Relaxed crystal structures

Cu2CdSiTe2S2 (C2), relaxed in r2SCAN+rVV10:
{"group": "C2", "cell": {"a": 12.221, "b": 5.781, "c": 5.767, "beta": 115.9}, "sites": [["Cu", "4c", 0.2493, 0, 0.3013], ["Cd", "2a", 0, 0.4821, 0], ["Si", "2b", 0, 0.0459, 0.5], ["Te", "4c", 0.1393, 0.7891, 0.8627], ["S", "4c", 0.1262, 0.2394, 0.4026]]}

Cu2ZnSiTe2Se2 (C2), relaxed in r2SCAN+rVV10:
{"group": "C2", "cell": {"a": 12.723, "b": 5.737, "c": 5.708, "beta": 115.85}, "sites": [["Cu", "4c", 0.2496, 0, 0.2776], ["Zn", "2a", 0, 0.4856, 0], ["Si", "2b", 0, 0.0267, 0.5], ["Te", "4c", 0.1315, 0.7651, 0.8703], ["Se", "4c", 0.1239, 0.2449, 0.384]]}

Cu2ZnSiTe2Se2 (P1), relaxed in r2SCAN+rVV10:
{"group": "P1", "cell": {"a": 5.736, "b": 5.751, "c": 6.948, "alpha": 65.63, "beta": 66.4, "gamma": 89.99}, "sites": [["Cu", "1a", 0, 0.98, 0], ["Cu", "1a", 0.7224, 0.246, 0.4996], ["Zn", "1a", 0.277, 0.7472, 0.5011], ["Si", "1a", 0.5007, 0.5216, 0.0007], ["Te", "1a", 0.1244, 0.1349, 0.2503], ["Te", "1a", 0.865, 0.3744, 0.7494], ["Se", "1a", 0.6292, 0.6207, 0.2404], ["Se", "1a", 0.3799, 0.8689, 0.7617]]}

Cu2ZnSiTeS3 (Cm), relaxed in r2SCAN+rVV10:
{"group": "Cm", "cell": {"a": 7.688, "b": 7.529, "c": 6.583, "beta": 124.75}, "sites": [["Cu", "4b", 0, 0.2174, 0], ["Zn", "2a", 0.4895, 0, 0.4589], ["Si", "2a", 0.9626, 0, 0.4615], ["Te", "2a", 0.3556, 0, 0.7415], ["S", "2a", 0.8602, 0, 0.7046], ["S", "4b", 0.3574, 0.2678, 0.2236]]}

Cu2ZnSiTeS3 (P1), relaxed in r2SCAN+rVV10:
{"group": "P1", "cell": {"a": 5.413, "b": 5.427, "c": 6.53, "alpha": 65.8, "beta": 65.9, "gamma": 89.3}, "sites": [["Cu", "1a", 0.9896, 0.9896, 0.9788], ["Cu", "1a", 0.7024, 0.2633, 0.5287], ["Zn", "1a", 0.2606, 0.7166, 0.519], ["Si", "1a", 0.5189, 0.52, 0.9907], ["Te", "1a", 0.117, 0.1347, 0.2531], ["S", "1a", 0.6299, 0.6242, 0.2302], ["S", "1a", 0.8515, 0.3846, 0.7599], ["S", "1a", 0.3878, 0.8595, 0.7604]]}

Cu2MgSnTe4 (I-42m), relaxed in PBEsol:
{"group": "I-42m", "cell": {"a": 6.187, "c": 12.254}, "sites": [["Cu", "4d", 0, 0.5, 0.25], ["Mg", "2a", 0, 0, 0], ["Sn", "2b", 0, 0, 0.5], ["Te", "8i", 0.2497, 0.2497, 0.1424]]}

Cu2CdSiTe2S2 (Fmm2), relaxed in r2SCAN+rVV10:
{"group": "Fmm2", "cell": {"a": 8.157, "b": 8.226, "c": 10.948}, "sites": [["Cu", "8b", 0.25, 0.25, 0.207], ["Cd", "4a", 0, 0, 0.0007], ["Si", "4a", 0, 0, 0.4959], ["Te", "8c", 0, 0.2684, 0.8481], ["S", "8d", 0.2852, 0, 0.1131]]}
